Relaxed structures: Pnma BiF3(100) on R-3m Sb2Te2Se(0001)

1 cell of BiF3(100) on 2 of Sb2Te2Se(0001), with [001] along [1-210]; the film is strained by +1.8% and −3.9% in the plane and +1.9% along its normal. The learned potential PET-MAD placed the film on the substrate, for up to three pairs of terminations. DFT then relaxed up to 6 Å on each side of the interface, with the rest of the substrate held and the rest of the film rigid, and the same atoms of each slab alone.

The interface (12 Bi, 36 F, 12 Sb, 6 Se and 12 Te atoms), relaxed in r2SCAN+rVV10:
78
Lattice="4.1991 0 0 0 7.273 0 0 0 64" pbc="T T F"
Te 2.104 3.635 7.256
Te 0.005 7.272 7.256
Sb 2.103 1.214 8.98
Sb 0.004 4.85 8.98
Se 0.006 2.427 10.776
Se 2.105 6.063 10.776
Sb 0 0 12.57
Sb 2.1 3.636 12.57
Te 2.1 1.212 14.305
Te 0 4.849 14.305
Te 0 2.424 17.413
Te 2.1 6.061 17.413
Sb 0 0 19.148
Sb 2.1 3.636 19.148
Se 2.1 1.212 20.929
Se 0 4.849 20.929
Sb 0 2.424 22.711
Sb 2.1 6.061 22.711
Te 0 0 24.445
Te 2.1 3.636 24.445
Te 2.1 1.212 27.554
Te 0 4.849 27.554
Sb 0 2.424 29.288
Sb 2.1 6.061 29.288
Se 2.088 3.627 31.054
Se 0.021 7.271 31.106
Sb 2.135 1.123 32.838
Sb 0.021 4.853 32.904
Te 0.061 2.401 34.566
Te 2.085 6.048 34.636
F 3.363 0.223 37.227
F 3.35 4.499 37.224
Bi 2.574 2.358 37.627
F 1.164 5.994 38.192
F 0.365 2.363 38.422
Bi 3.318 5.993 38.965
F 2.432 1.101 39.418
F 2.434 3.615 39.42
F 0.332 0.055 40.679
F 0.33 4.663 40.677
Bi 0.913 2.356 40.971
F 2.539 6.003 41.73
F 3.017 2.355 41.886
Bi 0.375 5.996 42.667
F 1.009 1.067 42.893
F 1.011 3.651 42.889
F 3.154 0.031 44.127
F 3.116 4.706 44.115
Bi 2.471 2.366 44.34
F 0.936 6.011 45.146
F 0.402 2.355 45.312
Bi 3.064 5.994 46.12
F 2.393 1.049 46.329
F 2.399 3.66 46.34
F 0.31 0.017 47.563
F 0.309 4.691 47.578
Bi 0.956 2.354 47.789
F 2.505 5.982 48.595
F 3.027 2.365 48.776
Bi 0.375 5.996 49.576
F 1.009 1.067 49.801
F 1.011 3.651 49.798
F 3.154 0.031 51.036
F 3.116 4.706 51.023
Bi 2.471 2.366 51.248
F 0.93 5.996 52.029
F 0.438 2.373 52.194
Bi 3.011 6 52.948
F 2.429 1.015 53.246
F 2.443 3.71 53.251
F 0.36 4.752 54.515
F 0.349 7.248 54.515
Bi 1.255 2.368 55.019
F 2.498 5.992 55.519
F 3.311 2.365 55.762
Bi 0.492 6.001 56.291
F 1.295 0.837 56.721
F 1.286 3.894 56.729

The strained slab of Pnma BiF3(100) alone (12 Bi and 36 F atoms), relaxed in r2SCAN+rVV10:
48
Lattice="4.1991 0 0 0 7.273 0 0 0 33.6" pbc="T T F"
F 3.411 0.246 7.061
F 3.415 4.468 7.063
Bi 2.608 2.357 7.477
F 1.225 5.996 8.011
F 0.408 2.355 8.242
Bi 3.376 5.994 8.749
F 2.463 1.115 9.241
F 2.461 3.6 9.24
F 0.354 0.063 10.514
F 0.352 4.654 10.514
Bi 0.92 2.356 10.82
F 2.558 6.003 11.577
F 3.031 2.359 11.724
Bi 0.39 5.996 12.51
F 1.024 1.068 12.735
F 1.026 3.651 12.732
F 3.17 0.032 13.97
F 3.131 4.706 13.957
Bi 2.487 2.367 14.182
F 0.951 6.011 14.989
F 0.417 2.355 15.155
Bi 3.079 5.994 15.963
F 2.408 1.05 16.172
F 2.414 3.66 16.183
F 0.326 0.017 17.406
F 0.325 4.692 17.421
Bi 0.972 2.354 17.631
F 2.52 5.983 18.437
F 3.042 2.365 18.619
Bi 0.39 5.996 19.418
F 1.024 1.068 19.643
F 1.026 3.651 19.64
F 3.17 0.032 20.878
F 3.131 4.706 20.865
Bi 2.487 2.367 21.091
F 0.946 5.996 21.872
F 0.454 2.373 22.037
Bi 3.026 6 22.79
F 2.444 1.016 23.089
F 2.458 3.71 23.093
F 0.376 4.752 24.358
F 0.365 7.249 24.358
Bi 1.27 2.369 24.861
F 2.514 5.992 25.362
F 3.326 2.366 25.605
Bi 0.507 6.001 26.134
F 1.31 0.837 26.563
F 1.302 3.895 26.572

The interface (12 Bi, 36 F, 12 Sb, 6 Se and 12 Te atoms), relaxed in r2SCAN+rVV10:
78
Lattice="4.1991 0 0 0 7.273 0 0 0 64" pbc="T T F"
Te 2.104 3.635 6.797
Te 0.005 7.272 6.797
Sb 2.103 1.214 8.521
Sb 0.004 4.85 8.521
Se 0.006 2.427 10.317
Se 2.105 6.063 10.317
Sb 0 0 12.111
Sb 2.1 3.636 12.111
Te 2.1 1.212 13.845
Te 0 4.849 13.845
Te 0 2.424 16.954
Te 2.1 6.061 16.954
Sb 0 0 18.689
Sb 2.1 3.636 18.689
Se 2.1 1.212 20.47
Se 0 4.849 20.47
Sb 0 2.424 22.251
Sb 2.1 6.061 22.251
Te 0 0 23.986
Te 2.1 3.636 23.986
Te 2.1 1.212 27.095
Te 0 4.849 27.095
Sb 0 2.424 28.829
Sb 2.1 6.061 28.829
Se 2.096 3.648 30.631
Se 0.009 7.255 30.629
Sb 2.072 1.161 32.412
Sb 4.198 4.834 32.435
Te 4.195 2.372 34.119
Te 2.093 6.062 34.194
F 2.208 3.499 36.371
F 3.944 1.123 37.524
Bi 0.343 3.415 37.455
F 3.955 5.678 37.508
F 1.826 2.15 38.723
F 1.833 4.664 38.762
Bi 2.729 7.039 38.821
F 4.055 3.392 39.779
F 0.421 7.035 39.848
Bi 1.961 3.39 40.749
F 2.644 1.062 40.873
F 2.646 5.722 40.893
F 0.495 2.103 42.163
F 0.493 4.695 42.161
Bi 4.035 7.03 42.362
F 2.5 3.386 43.169
F 1.966 7.042 43.335
Bi 0.428 3.403 44.143
F 3.956 1.075 44.352
F 3.963 5.737 44.363
F 1.874 2.107 45.586
F 1.873 4.705 45.601
Bi 2.52 7.043 45.811
F 4.069 3.414 46.617
F 0.391 7.032 46.799
Bi 1.939 3.401 47.598
F 2.573 1.056 47.823
F 2.574 5.746 47.82
F 0.48 4.691 49.045
F 0.519 2.092 49.058
Bi 4.035 7.03 49.271
F 2.5 3.386 50.077
F 1.966 7.042 50.243
Bi 0.428 3.403 51.051
F 3.956 1.075 51.26
F 3.963 5.737 51.271
F 1.832 2.097 52.531
F 1.838 4.714 52.534
Bi 2.477 7.046 52.681
F 4.047 3.408 53.551
F 0.389 7.046 53.654
Bi 1.724 3.414 54.63
F 2.633 1.019 54.699
F 2.626 5.801 54.702
F 0.499 2.044 55.927
F 0.49 4.766 55.921
Bi 4.09 7.049 55.99
F 2.305 7.049 57.172

The strained slab of Pnma BiF3(100) alone (12 Bi and 36 F atoms), relaxed in r2SCAN+rVV10:
48
Lattice="4.1991 0 0 0 7.273 0 0 0 34.56" pbc="T T F"
F 2.176 3.381 6.859
Bi 0.378 3.389 8.005
F 3.957 1.123 8.082
F 3.959 5.664 8.082
F 1.817 2.145 9.297
F 1.822 4.639 9.293
Bi 2.749 7.022 9.372
F 4.066 3.394 10.326
F 0.427 7.028 10.435
Bi 1.97 3.386 11.308
F 2.639 1.067 11.45
F 2.641 5.724 11.45
F 0.505 2.101 12.719
F 0.511 4.698 12.728
Bi 4.039 7.029 12.926
F 2.503 3.384 13.732
F 1.969 7.04 13.898
Bi 0.432 3.401 14.707
F 3.96 1.073 14.915
F 3.966 5.735 14.927
F 1.877 2.105 16.149
F 1.877 4.703 16.165
Bi 2.523 7.041 16.375
F 4.072 3.412 17.181
F 0.395 7.03 17.363
Bi 1.942 3.399 18.162
F 2.576 1.054 18.387
F 2.578 5.744 18.384
F 0.522 2.091 19.622
F 0.484 4.689 19.609
Bi 4.039 7.029 19.834
F 2.503 3.384 20.64
F 1.969 7.04 20.806
Bi 0.432 3.401 21.615
F 3.96 1.073 21.823
F 3.966 5.735 21.835
F 1.836 2.095 23.095
F 1.841 4.712 23.097
Bi 2.481 7.045 23.244
F 4.05 3.406 24.115
F 0.392 7.044 24.217
Bi 1.727 3.413 25.194
F 2.636 1.018 25.263
F 2.629 5.799 25.266
F 0.503 2.042 26.491
F 0.493 4.764 26.484
Bi 4.094 7.048 26.554
F 2.308 7.047 27.736
